Relaxed structures from a DFT study of interstitial O in a stack of orthorhombic Hf0.5Zr0.5O2 between TiN(111) electrodes with 5.6 more O per nm²

They can include metastable forms and reference structures, such as a clean host or a free molecule. Learned potentials proposed many of the starting structures, and made any amorphous part.

A periodic cell (Hf36N60O163Ti80Zr36), relaxed in r2SCAN:
375
Lattice="15.1531 0 0 0 10.5307 0 -0.4786 1.3889 25.1728" pbc="T T T"
Ti 1.743 2.51 0.012
Ti 7.728 2.499 0.029
Ti 9.204 5.109 0.017
Ti 1.723 7.782 0.028
Ti 4.669 7.858 0
Ti 3.208 10.372 0.036
Ti 9.212 10.376 0.049
Ti 3.223 5.129 0.055
N 12.297 3.469 0.95
N 13.819 0.832 1.027
N 10.775 6.031 1.045
N 1.693 0.772 1.109
N 4.699 0.793 1.115
N 10.721 0.78 1.115
N 0.21 3.445 1.058
N 6.189 3.451 1.08
N 1.672 6.038 1.103
N 4.702 6.079 1.125
N 7.714 6.065 1.097
N 13.813 6.095 1.089
N 9.232 8.629 1.119
N 0.164 8.709 1.058
N 6.213 8.701 1.094
N 12.304 8.716 1.059
N 7.74 0.793 1.153
N 9.21 3.349 1.174
N 3.207 3.408 1.156
N 3.193 8.671 1.163
Ti 12.342 1.711 2.194
Ti 10.781 4.295 2.214
Ti 13.831 4.324 2.228
Ti 10.753 9.517 2.236
Ti 13.807 9.6 2.245
Ti 0.148 1.671 2.256
Ti 3.181 1.67 2.292
Ti 6.194 1.693 2.286
Ti 1.684 4.302 2.28
Ti 4.697 4.301 2.327
Ti 7.673 4.314 2.262
Ti 0.141 6.945 2.273
Ti 3.207 6.949 2.311
Ti 6.207 6.945 2.285
Ti 9.248 6.925 2.291
Ti 12.306 6.943 2.271
Ti 7.726 9.542 2.299
Ti 1.688 9.569 2.289
Ti 4.698 9.555 2.32
Ti 9.256 1.672 2.466
N 10.991 2.653 3.379
N 1.666 2.554 3.522
N 13.822 2.567 3.491
N 7.533 2.671 3.466
N 0.157 5.192 3.513
N 9.235 5.179 3.542
N 12.3 5.2 3.494
N 1.665 7.817 3.525
N 10.782 7.782 3.525
N 13.803 7.823 3.507
N 9.251 10.214 3.468
N 12.303 10.449 3.493
N 0.163 10.458 3.513
N 4.682 2.543 3.561
N 3.182 5.188 3.552
N 6.189 5.192 3.553
N 4.707 7.816 3.567
N 7.723 7.781 3.563
N 3.189 10.449 3.55
N 6.233 10.438 3.589
O 9.292 1.702 4.465
Ti 10.895 0.7 4.709
Ti 12.284 3.437 4.713
Ti 12.298 8.673 4.746
Ti 1.661 0.813 4.765
Ti 4.699 0.801 4.816
Ti 13.821 0.799 4.761
Ti 0.155 3.434 4.765
Ti 3.17 3.431 4.805
Ti 6.22 3.397 4.805
Ti 9.205 3.584 4.757
Ti 7.676 6.041 4.827
Ti 10.767 6.046 4.778
Ti 1.649 6.074 4.766
Ti 4.692 6.072 4.801
Ti 13.813 6.055 4.774
Ti 6.236 8.637 4.83
Ti 0.152 8.692 4.769
Ti 3.179 8.699 4.807
Ti 9.246 8.686 4.786
Ti 7.692 0.711 4.873
N 3.164 1.696 5.937
N 12.268 1.692 5.922
N 1.649 4.321 5.946
N 10.753 4.298 5.908
N 12.3 6.944 5.949
N 10.789 9.573 5.905
N 0.165 1.684 5.97
N 4.676 4.289 6.004
N 7.713 4.28 6.024
N 13.776 4.319 5.968
N 0.165 6.946 5.963
N 6.189 6.895 6.027
N 9.255 6.897 6.005
N 3.175 6.97 5.957
N 1.661 9.591 5.952
N 4.682 9.554 5.999
N 13.789 9.584 5.954
N 6.198 1.624 6.051
N 7.745 9.519 6.065
N 9.103 1.551 6.67
Ti 1.709 2.575 7.044
Ti 13.772 2.566 7.036
Ti 12.19 5.185 7.019
Ti 1.693 7.837 7.05
Ti 13.81 7.846 7.046
Ti 10.812 7.869 7.047
Ti 12.235 10.464 7.033
Ti 4.632 2.532 7.109
Ti 10.784 2.604 7.09
Ti 6.181 5.145 7.109
Ti 9.279 5.123 7.12
Ti 0.171 5.204 7.058
Ti 3.121 5.239 7.051
Ti 7.727 7.721 7.122
Ti 4.681 7.818 7.106
Ti 6.182 10.342 7.144
Ti 0.164 10.455 7.053
Ti 3.139 10.514 7.057
Ti 7.625 2.558 7.155
Ti 9.365 10.294 7.175
O 10.901 0.82 8.341
O 1.623 0.858 8.332
O 3.154 3.5 8.287
O 12.315 3.496 8.314
O 1.636 6.122 8.349
O 10.766 6.144 8.28
O 12.334 8.749 8.3
O 3.167 8.765 8.284
O 13.975 0.804 8.519
O -0.033 3.43 8.515
O 4.554 5.91 8.521
O 7.521 5.888 8.535
O 13.99 6.07 8.537
O 9.369 8.524 8.547
O -0.022 8.704 8.531
O 4.518 0.646 8.558
O 6.325 3.252 8.577
O 9.432 3.354 8.625
O 6.345 8.501 8.56
O 7.371 0.597 8.663
Hf 0.461 1.78 9.779
Hf 13.452 4.422 9.778
Hf 0.453 7.04 9.791
Hf 13.444 9.684 9.777
Hf 5.868 1.521 9.928
Hf 8.029 4.19 9.915
Hf 5.842 6.807 9.904
Hf 7.973 9.448 9.897
Hf 10.6 1.945 10.013
Hf 3.283 4.581 10.027
Hf 10.563 7.19 10.029
Hf 3.301 9.842 10.024
O 12.068 5.788 10.614
O 1.825 3.18 10.651
O 9.235 5.744 10.734
O 1.83 8.444 10.655
O 12.094 11.075 10.668
O 4.574 3.133 10.795
O 4.6 8.408 10.802
O 11.993 8.522 10.813
O 9.296 11.06 10.751
O 1.909 0.635 10.866
O 12.002 3.255 10.852
O 6.64 5.201 10.929
O 1.885 5.897 10.877
O 7.189 2.595 10.972
O 7.196 7.821 10.962
O 14.495 3.187 11.13
O 14.486 8.445 11.14
O 6.727 10.484 11.06
O 14.575 11.078 11.133
O 14.551 5.822 11.162
O 9.416 8.626 11.216
O 4.438 0.648 11.281
O 9.455 3.293 11.317
O 4.409 5.932 11.259
Zr 13.034 1.909 12.146
Zr 3.059 2.113 12.094
Zr 10.847 4.687 12.095
Zr 3.06 7.379 12.101
Zr 10.841 10.006 12.066
Zr 0.882 4.551 12.178
Zr 13.023 7.199 12.154
Zr 0.894 9.822 12.166
O 10.656 6.805 12.277
Zr 8.416 1.665 12.423
Zr 5.456 4.32 12.428
Zr 8.448 7.012 12.432
Zr 5.432 9.607 12.484
O 1.635 3.057 13.44
O 11.813 3.193 13.402
O 12.396 5.631 13.374
O 2.112 5.847 13.44
O 7.075 5.76 13.431
O 1.628 8.33 13.446
O 11.893 8.537 13.414
O 12.282 10.982 13.427
O 2.094 11.104 13.445
O 6.849 3.118 13.479
O 6.883 8.387 13.455
O 7.01 11.022 13.514
O 4.298 2.655 13.703
O 4.317 7.928 13.708
O 9.591 10.524 13.674
O 9.656 5.196 13.78
O 14.186 2.437 13.884
O -0.201 5.054 13.94
O 14.185 7.692 13.881
O -0.251 10.351 13.884
O 9.193 2.555 14.09
O 4.699 5.238 14.092
O 9.196 7.861 14.138
O 4.66 10.512 14.138
Hf 10.893 1.595 14.614
Hf 10.926 6.864 14.566
Hf 0.705 1.559 14.706
Hf 3.014 4.236 14.654
Hf 8.092 4.238 14.726
Hf 13.244 4.178 14.666
Hf 0.707 6.824 14.703
Hf 5.84 6.881 14.729
Hf 2.991 9.493 14.677
Hf 8.082 9.533 14.746
Hf 13.239 9.488 14.686
Hf 5.801 1.637 14.764
O 12.187 5.602 15.848
O 11.844 2.957 15.899
O 11.835 8.228 15.896
O 12.182 10.857 15.926
O 1.735 2.951 15.958
O 6.777 2.995 16.02
O 2.09 5.586 15.971
O 7.125 5.623 15.974
O 1.736 8.209 15.969
O 6.782 8.262 16.002
O 2.069 10.849 15.983
O 7.114 10.897 16.015
O 9.827 6.349 16.341
O 9.807 1.063 16.371
O 4.113 3.699 16.395
O 4.102 8.969 16.414
O 14.237 8.951 16.436
O -0.311 1.031 16.45
O 4.767 1.12 16.536
O 9.137 3.73 16.474
O 14.215 3.681 16.456
O -0.295 6.306 16.453
O 4.779 6.386 16.492
O 9.128 9.025 16.498
Zr 13.184 1.926 17.211
Zr 10.822 4.594 17.153
Zr 8.214 7.205 17.245
Zr 13.195 7.211 17.177
Zr 10.809 9.848 17.219
Zr 8.185 1.945 17.253
Zr 3.096 1.96 17.285
Zr 0.718 4.566 17.256
Zr 5.739 4.588 17.271
Zr 3.114 7.214 17.27
Zr 0.712 9.834 17.293
Zr 5.735 9.845 17.276
O 12.185 5.855 18.408
O 11.816 3.218 18.454
O 7.126 5.903 18.524
O 11.842 8.482 18.46
O 12.177 11.125 18.522
O 7.134 11.157 18.546
O 1.747 3.263 18.571
O 6.8 3.275 18.584
O 2.074 5.885 18.56
O 1.764 8.526 18.579
O 6.787 8.532 18.585
O 2.062 11.164 18.577
O 14.242 2.531 18.929
O 9.774 5.2 18.866
O 14.243 7.841 18.921
O 9.187 2.549 18.981
O 4.138 2.592 19.018
O -0.324 5.194 18.969
O 4.705 5.207 18.989
O 9.2 7.828 18.965
O 4.152 7.852 19.005
O -0.318 10.45 19.021
O 4.716 10.472 19.007
O 9.786 10.452 18.959
Hf 13.15 4.269 19.687
Hf 10.884 6.901 19.715
Hf 0.691 1.671 19.813
Hf 5.807 1.675 19.774
Hf 10.836 1.66 19.764
Hf 3.082 4.298 19.838
Hf 8.202 4.306 19.791
Hf 0.687 6.925 19.764
Hf 5.81 6.933 19.775
Hf 3.119 9.548 19.837
Hf 8.162 9.546 19.799
Hf 13.156 9.522 19.753
O 12.159 5.596 20.916
O 11.832 2.976 21.026
O 11.809 8.251 21.016
O 7.091 5.58 21.066
O 7.1 10.856 21.081
O 12.191 10.927 21.126
O 1.691 2.982 21.161
O 6.759 2.984 21.182
O 2.061 5.625 21.154
O 6.793 8.219 21.195
O 1.676 8.252 21.174
O 2.112 10.874 21.16
O 14.2 3.635 21.332
O 9.695 6.24 21.279
O 9.219 3.62 21.436
O -0.355 6.34 21.398
O 4.718 6.289 21.407
O 14.156 8.965 21.412
O 9.721 11.52 21.39
O 4.741 11.568 21.422
O 4.114 3.647 21.539
O 4.125 8.881 21.542
O 9.209 8.884 21.46
O -0.314 11.546 21.508
Zr 8.187 1.923 22.239
Zr 10.809 9.814 22.217
Zr 3.137 1.924 22.256
Zr 13.263 2.054 22.326
Zr 0.457 4.689 22.349
Zr 10.84 4.668 22.282
Zr 3.122 7.111 22.302
Zr 8.21 7.094 22.271
Zr 0.596 9.801 22.257
Zr 5.688 4.681 22.386
Zr 5.68 9.93 22.39
Zr 13.263 7.251 22.497
O 11.699 6.261 23.286
O 14.056 5.468 23.6
O 11.843 3.176 23.716
O 7.018 5.84 23.729
O 11.856 8.772 23.701
O -0.274 3.009 23.799
O 9.562 5.293 23.797
O 4.218 5.702 23.845
O -0.247 8.39 23.797
O 4.221 10.953 23.845
O 7.178 11.017 23.773
O 5.738 3.192 23.898
O 1.451 5.704 23.891
O 5.719 8.473 23.909
O 1.241 10.903 23.91
O 10.23 10.899 23.95
O 13.344 11.133 23.857
O 8.663 2.848 23.988
O 2.739 2.969 23.967
O 8.729 8.191 23.956
O 2.723 8.271 23.959
Ti 13.423 3.987 25.054
Ti -0.331 6.617 25.084
Ti 5.687 6.61 25.14
Ti 13.316 9.234 25.084
Ti 5.708 11.845 25.15
Ti -0.285 11.882 25.125
Ti 11.808 11.871 25.124
Ti 10.183 3.891 25.165
Ti 4.199 3.964 25.17
Ti 11.848 6.652 25.156
Ti 7.27 9.178 25.158
Ti 10.279 9.199 25.168

A periodic cell (Hf36N60O163Ti80Zr36), relaxed in r2SCAN:
375
Lattice="15.1531 0 0 0 10.5307 0 -0.4786 1.3889 25.1728" pbc="T T T"
Ti 1.752 2.526 0.004
Ti 7.738 2.511 -0.002
Ti 3.247 5.101 0.038
Ti 9.233 5.09 0.021
Ti 12.318 5.257 0.011
Ti 1.72 7.804 0.046
Ti 10.782 7.81 0.013
Ti 3.197 10.351 0.044
Ti 9.23 10.351 0.027
N 13.786 0.85 1.025
N 12.276 3.458 0.993
N 1.699 0.747 1.134
N 4.748 0.795 1.068
N 7.736 0.775 1.11
N 10.747 0.772 1.093
N 3.224 3.408 1.146
N 6.235 3.433 1.085
N 9.224 3.372 1.149
N 0.209 3.455 1.051
N 1.684 6.014 1.078
N 7.743 6.039 1.102
N 10.776 6.019 1.073
N 4.733 6.057 1.116
N 13.805 6.09 1.11
N 9.258 8.632 1.135
N 0.184 8.718 1.093
N 6.256 8.687 1.081
N 12.301 8.716 1.075
N 3.182 8.675 1.181
Ti 0.117 1.696 2.218
Ti 3.237 1.677 2.243
Ti 13.816 4.317 2.228
Ti 13.793 9.613 2.24
Ti 6.253 1.671 2.291
Ti 9.26 1.651 2.291
Ti 12.289 1.694 2.259
Ti 1.694 4.288 2.284
Ti 4.739 4.273 2.306
Ti 7.723 4.282 2.299
Ti 10.756 4.279 2.263
Ti 0.145 6.925 2.274
Ti 3.227 6.908 2.268
Ti 6.246 6.93 2.287
Ti 9.265 6.919 2.294
Ti 12.295 6.948 2.303
Ti 4.759 9.556 2.267
Ti 7.743 9.552 2.298
Ti 10.765 9.559 2.273
Ti 1.706 9.571 2.479
N 1.672 7.596 3.436
N -0.01 10.58 3.43
N 3.427 10.558 3.416
N 4.739 2.542 3.546
N 10.768 2.546 3.527
N 1.671 2.562 3.527
N 13.78 2.582 3.494
N 3.215 5.149 3.538
N 0.152 5.175 3.517
N 9.256 5.158 3.539
N 12.289 5.194 3.511
N 10.778 7.809 3.537
N 13.821 7.838 3.547
N 9.249 10.423 3.543
N 12.272 10.468 3.506
N 7.747 2.522 3.558
N 6.237 5.148 3.551
N 4.746 7.782 3.552
N 7.755 7.785 3.556
N 6.253 10.421 3.55
O 1.74 9.598 4.479
Ti 13.803 0.801 4.746
Ti 1.626 0.961 4.729
Ti 3.337 8.579 4.746
Ti 7.733 0.742 4.826
Ti 4.703 0.779 4.765
Ti 10.752 0.794 4.789
Ti 0.109 3.444 4.776
Ti 3.214 3.403 4.792
Ti 6.255 3.376 4.829
Ti 9.252 3.425 4.771
Ti 12.281 3.463 4.752
Ti 4.723 6.008 4.78
Ti 7.738 6.002 4.818
Ti 13.821 6.047 4.782
Ti 1.67 6.066 4.761
Ti 10.764 6.056 4.796
Ti 6.269 8.646 4.826
Ti 0.117 8.651 4.834
Ti 9.264 8.682 4.772
Ti 12.294 8.727 4.77
N 3.179 1.646 5.931
N 10.764 4.332 5.93
N 3.229 6.911 5.914
N 10.759 9.597 5.918
N 6.215 1.61 6.034
N 9.255 1.642 5.979
N 0.142 1.706 5.967
N 12.279 1.708 5.955
N 7.757 4.244 6.019
N 1.667 4.311 5.971
N 4.714 4.251 5.986
N 13.774 4.33 5.966
N 6.233 6.865 6.022
N 9.263 6.903 5.98
N 0.178 6.951 6.015
N 12.287 6.971 5.962
N 4.693 9.528 5.969
N 7.757 9.513 6.029
N 13.787 9.592 5.99
N 1.499 9.486 6.694
Ti 1.729 2.542 7.048
Ti 10.755 2.618 7.039
Ti 3.205 5.205 7.043
Ti 12.236 5.208 7.042
Ti 10.769 7.893 7.044
Ti 12.207 10.469 7.046
Ti 4.651 2.504 7.09
Ti 7.762 2.475 7.101
Ti 13.776 2.607 7.054
Ti 6.223 5.09 7.099
Ti 0.149 5.198 7.073
Ti 9.274 5.151 7.094
Ti 1.83 7.696 7.12
Ti 7.767 7.731 7.099
Ti 4.697 7.772 7.102
Ti 13.773 7.834 7.097
Ti 6.19 10.35 7.097
Ti 9.284 10.415 7.09
Ti 3.181 10.47 7.104
Ti 0.063 10.567 7.136
O 10.746 0.87 8.271
O 3.191 3.48 8.28
O 12.283 3.501 8.329
O 10.752 6.153 8.278
O 12.26 8.781 8.323
O 1.611 0.97 8.401
O 1.634 6.065 8.407
O 3.339 8.667 8.369
O 4.565 0.644 8.519
O 7.557 0.618 8.519
O 6.361 3.231 8.516
O 9.362 3.27 8.535
O 4.585 5.876 8.515
O 7.576 5.866 8.499
O 13.962 6.052 8.548
O 6.378 8.51 8.524
O 9.358 8.53 8.515
O 13.917 0.819 8.571
O -0.076 3.442 8.554
O 14.931 8.677 8.7
Hf 0.436 1.801 9.831
Hf 13.434 4.411 9.793
Hf 0.416 7.035 9.839
Hf 13.43 9.659 9.828
Hf 5.86 1.562 9.884
Hf 8.018 4.194 9.868
Hf 5.828 6.832 9.892
Hf 8.006 9.46 9.851
Hf 10.587 1.948 10.005
Hf 3.258 4.594 10.01
Hf 10.571 7.193 10.025
Hf 3.294 9.83 10.048
O 12.056 5.788 10.624
O 1.813 3.194 10.661
O 9.234 5.744 10.723
O 1.818 8.444 10.656
O 12.043 11.088 10.654
O 4.571 3.136 10.767
O 4.612 8.402 10.828
O 11.999 8.513 10.843
O 9.28 11.07 10.761
O 1.88 0.632 10.896
O 7.19 2.599 10.947
O 11.992 3.25 10.861
O 6.623 5.198 10.88
O 1.871 5.9 10.917
O 7.22 7.821 10.922
O 6.678 10.48 10.936
O 14.481 3.2 11.173
O 14.529 5.823 11.187
O 4.396 5.937 11.244
O 9.425 8.637 11.193
O 14.538 11.076 11.165
O 4.424 0.669 11.257
O 9.457 3.3 11.262
O 14.483 8.448 11.253
Zr 3.054 2.115 12.091
Zr 10.835 4.693 12.095
Zr 3.055 7.379 12.111
Zr 10.823 10.014 12.075
Zr 13.015 1.911 12.161
Zr 0.871 4.557 12.202
Zr 13.012 7.198 12.193
Zr 0.875 9.821 12.189
O 10.642 6.809 12.279
Zr 8.421 1.692 12.417
Zr 5.447 4.326 12.402
Zr 8.442 7.017 12.412
Zr 5.437 9.627 12.453
O 1.632 3.061 13.449
O 11.802 3.197 13.412
O 12.376 5.628 13.389
O 7.065 5.764 13.402
O 6.875 8.391 13.424
O 11.875 8.54 13.433
O 12.272 10.979 13.431
O 6.85 3.123 13.455
O 2.107 5.848 13.46
O 1.622 8.331 13.457
O 7 11.023 13.451
O 2.092 11.109 13.463
O 4.296 2.66 13.693
O 4.306 7.938 13.713
O 9.581 10.535 13.681
O 9.644 5.199 13.776
O 14.174 2.435 13.899
O 14.16 7.683 13.937
O -0.256 10.349 13.909
O -0.212 5.06 13.954
O 9.189 2.569 14.089
O 4.696 5.239 14.079
O 9.18 7.862 14.131
O 4.663 10.515 14.124
Hf 10.886 1.599 14.621
Hf 10.909 6.868 14.578
Hf 0.699 1.563 14.719
Hf 5.801 1.64 14.739
Hf 3.012 4.241 14.659
Hf 8.079 4.247 14.717
Hf 13.232 4.179 14.68
Hf 0.702 6.828 14.724
Hf 5.831 6.886 14.71
Hf 2.991 9.502 14.681
Hf 8.07 9.533 14.727
Hf 13.227 9.489 14.704
O 11.835 2.961 15.908
O 12.177 5.606 15.859
O 11.82 8.232 15.91
O 12.172 10.863 15.933
O 1.731 2.953 15.966
O 6.766 3.006 16
O 2.083 5.586 15.981
O 7.118 5.637 15.957
O 1.732 8.215 15.978
O 6.769 8.274 15.981
O 2.065 10.852 15.994
O 7.111 10.911 15.979
O 9.816 6.354 16.345
O 9.802 1.073 16.377
O 4.106 3.706 16.396
O 4.094 8.979 16.418
O 14.838 1.038 16.465
O 4.764 1.13 16.517
O 9.124 3.743 16.469
O 14.207 3.686 16.465
O -0.296 6.311 16.475
O 4.771 6.394 16.478
O 9.115 9.036 16.486
O 14.223 8.961 16.458
Zr 13.177 1.929 17.221
Zr 8.177 1.957 17.241
Zr 10.814 4.596 17.162
Zr 8.201 7.217 17.234
Zr 13.187 7.215 17.187
Zr 10.797 9.85 17.226
Zr 3.094 1.96 17.287
Zr 0.712 4.567 17.268
Zr 5.734 4.596 17.258
Zr 3.11 7.217 17.275
Zr 0.706 9.838 17.304
Zr 5.732 9.857 17.258
O 12.178 5.857 18.415
O 11.81 3.223 18.463
O 7.121 5.906 18.51
O 11.835 8.487 18.467
O 12.17 11.129 18.53
O 7.128 11.158 18.524
O 1.744 3.266 18.577
O 6.792 3.276 18.566
O 2.068 5.889 18.564
O 1.759 8.53 18.586
O 6.778 8.534 18.567
O 2.057 11.169 18.584
O 14.238 2.534 18.936
O 9.77 5.201 18.874
O 14.235 7.842 18.933
O 9.18 2.549 18.974
O 4.135 2.595 19.017
O -0.327 5.193 18.982
O 4.699 5.211 18.976
O 9.193 7.832 18.954
O 4.146 7.856 19.006
O -0.321 10.452 19.035
O 4.708 10.477 18.99
O 9.781 10.453 18.967
Hf 13.145 4.27 19.698
Hf 10.877 6.906 19.716
Hf 0.686 1.674 19.822
Hf 5.803 1.675 19.763
Hf 10.83 1.667 19.77
Hf 3.079 4.304 19.838
Hf 8.191 4.305 19.78
Hf 0.68 6.927 19.772
Hf 5.806 6.935 19.765
Hf 8.152 9.545 19.79
Hf 13.151 9.524 19.762
Hf 3.115 9.555 19.837
O 12.158 5.604 20.924
O 11.831 2.977 21.035
O 11.803 8.252 21.02
O 7.09 5.587 21.056
O 7.094 10.862 21.066
O 12.187 10.928 21.133
O 1.691 2.984 21.167
O 6.756 2.991 21.161
O 2.057 5.627 21.154
O 6.789 8.222 21.179
O 1.673 8.256 21.18
O 2.11 10.875 21.166
O 14.199 3.631 21.339
O 9.695 6.254 21.286
O 9.214 3.626 21.424
O -0.359 6.346 21.408
O 4.712 6.29 21.394
O 14.149 8.968 21.424
O 9.72 11.526 21.398
O 4.737 11.567 21.413
O 4.113 3.649 21.536
O 4.125 8.883 21.539
O 9.195 8.891 21.456
O -0.315 11.547 21.52
Zr 8.182 1.933 22.228
Zr 10.803 9.81 22.214
Zr 3.139 1.927 22.255
Zr 13.267 2.054 22.343
Zr 10.834 4.673 22.28
Zr 3.12 7.117 22.299
Zr 8.206 7.104 22.27
Zr 0.591 9.799 22.267
Zr 0.455 4.689 22.354
Zr 5.69 4.685 22.374
Zr 5.681 9.927 22.383
Zr 13.253 7.251 22.509
O 11.699 6.252 23.309
O 14.059 5.47 23.6
O 11.84 3.18 23.724
O 7.031 5.825 23.724
O 11.856 8.778 23.695
O -0.284 3.005 23.817
O 9.559 5.282 23.783
O 4.237 5.699 23.832
O -0.244 8.4 23.813
O 4.238 10.943 23.844
O 7.198 11.002 23.755
O 5.757 3.182 23.876
O 1.463 5.705 23.883
O 5.748 8.457 23.895
O 1.244 10.909 23.916
O 13.344 11.14 23.882
O 8.684 2.835 23.979
O 2.745 2.958 23.975
O 8.753 8.172 23.96
O 2.735 8.271 23.966
O 10.243 10.886 23.952
Ti 13.391 4.004 25.064
Ti -0.332 6.605 25.087
Ti 5.714 6.598 25.144
Ti 13.304 9.198 25.092
Ti 5.756 11.839 25.129
Ti -0.263 11.864 25.148
Ti 11.782 11.871 25.132
Ti 10.21 3.899 25.156
Ti 4.231 3.975 25.156
Ti 4.225 9.227 25.166
Ti 7.285 9.181 25.16
